Relaxed structures: Bi(0001) on SnO2(100) (rutile structure)

The metal film is strained to fit the substrate, and the learned potential PET-MAD placed it. DFT then relaxed the substrate's upper half and the film's two nearest planes, with the rest of the film rigid.

The substrate's slab alone (64 O and 32 Sn atoms), relaxed in r2SCAN+rVV10:
96
Lattice="-4.746 6.3949 0 -14.2379 -6.3949 0 0 0 32.8461" pbc="T T F"
O -13.566 -4.796 5.5
O -13.566 -1.598 5.5
O -8.82 -1.598 5.5
O -4.074 -1.598 5.5
O -13.566 1.599 5.5
O -8.82 1.599 5.5
O -4.075 1.599 5.5
O -4.074 4.796 5.5
Sn -14.175 -3.197 6.531
Sn -9.429 -3.197 6.531
Sn -18.921 0 6.531
Sn -14.175 0 6.531
Sn -9.429 0 6.531
Sn -4.683 0 6.531
Sn -9.429 3.198 6.531
Sn -4.683 3.198 6.531
O -15.283 -4.796 7.392
O -15.283 -1.598 7.392
O -10.537 -1.598 7.392
O -5.791 -1.599 7.392
O -15.283 1.599 7.392
O -10.537 1.599 7.392
O -5.791 1.599 7.392
O -5.791 4.796 7.392
O -12.835 -3.197 8.046
O -8.089 -3.197 8.046
O -17.581 0 8.046
O -12.835 0 8.046
O -8.089 0 8.046
O -3.343 0 8.046
O -8.089 3.197 8.046
O -3.343 3.197 8.046
Sn -11.866 -4.796 8.936
Sn -16.612 -1.599 8.936
Sn -11.866 -1.599 8.936
Sn -7.12 -1.599 8.936
Sn -11.866 1.599 8.936
Sn -7.12 1.599 8.936
Sn -2.374 1.599 8.936
Sn -7.12 4.796 8.936
O -15.689 -3.197 9.857
O -10.943 -3.197 9.857
O -15.689 0 9.857
O -10.943 0 9.857
O -6.197 0 9.857
O -1.451 0 9.857
O -10.943 3.197 9.857
O -6.197 3.197 9.857
O -13.316 -4.796 10.386
O -13.316 -1.599 10.386
O -8.57 -1.599 10.386
O -3.824 -1.599 10.386
O -13.316 1.599 10.386
O -8.57 1.599 10.386
O -3.824 1.599 10.386
O -3.824 4.796 10.386
Sn -14.239 -3.197 11.308
Sn -9.493 -3.197 11.308
Sn -14.239 0 11.308
Sn -9.493 0 11.308
Sn -4.747 0 11.308
Sn -0.001 0 11.308
Sn -9.493 3.197 11.308
Sn -4.747 3.197 11.308
O -15.208 -4.796 12.197
O -15.208 -1.599 12.197
O -10.462 -1.599 12.197
O -5.716 -1.599 12.197
O -15.208 1.599 12.197
O -10.462 1.599 12.197
O -5.716 1.599 12.197
O -5.716 4.796 12.197
O -12.91 -3.197 12.85
O -8.164 -3.197 12.85
O -17.656 0 12.85
O -12.91 0 12.85
O -8.164 0 12.85
O -3.418 0 12.85
O -8.164 3.197 12.85
O -3.418 3.197 12.85
Sn -11.802 -4.796 13.711
Sn -16.548 -1.599 13.711
Sn -11.802 -1.599 13.711
Sn -7.056 -1.599 13.711
Sn -11.802 1.599 13.711
Sn -7.056 1.599 13.711
Sn -2.31 1.599 13.711
Sn -7.056 4.796 13.711
O -15.941 -3.198 14.743
O -11.195 -3.198 14.743
O -15.941 0 14.743
O -11.195 0 14.743
O -6.449 0 14.743
O -1.703 0 14.743
O -11.195 3.197 14.743
O -6.449 3.197 14.743

The strained film alone (42 Bi atoms), relaxed in r2SCAN+rVV10:
42
Lattice="-4.746 6.3949 0 -14.2379 -6.3949 0 0 0 32.8461" pbc="T T F"
Bi -12.833 -3.928 16.822
Bi -16.901 -2.101 16.822
Bi -9.443 -1.187 16.822
Bi -1.985 -0.274 16.822
Bi -13.511 0.64 16.822
Bi -6.053 1.553 16.822
Bi -10.121 3.381 16.822
Bi -15.371 -4.223 18.453
Bi -7.913 -3.309 18.453
Bi -11.981 -1.482 18.453
Bi -4.523 -0.569 18.453
Bi -16.049 0.345 18.453
Bi -8.591 1.259 18.453
Bi -5.201 3.999 18.453
Bi -10.562 -3.55 20.991
Bi -14.63 -1.722 20.991
Bi -7.172 -0.809 20.991
Bi -18.698 0.105 20.991
Bi -11.24 1.018 20.991
Bi -3.782 1.932 20.991
Bi -7.85 3.759 20.991
Bi -13.048 -3.854 22.604
Bi -17.116 -2.027 22.604
Bi -9.658 -1.113 22.604
Bi -2.2 -0.2 22.604
Bi -13.726 0.714 22.604
Bi -6.268 1.627 22.604
Bi -10.336 3.454 22.604
Bi -15.534 -4.159 25.002
Bi -8.076 -3.245 25.002
Bi -12.144 -1.418 25.002
Bi -4.686 -0.504 25.002
Bi -16.212 0.409 25.002
Bi -8.754 1.323 25.002
Bi -5.364 4.063 25.002
Bi -10.562 -3.55 26.615
Bi -14.63 -1.722 26.615
Bi -7.172 -0.809 26.615
Bi -18.698 0.105 26.615
Bi -11.24 1.018 26.615
Bi -3.782 1.932 26.615
Bi -7.85 3.759 26.615
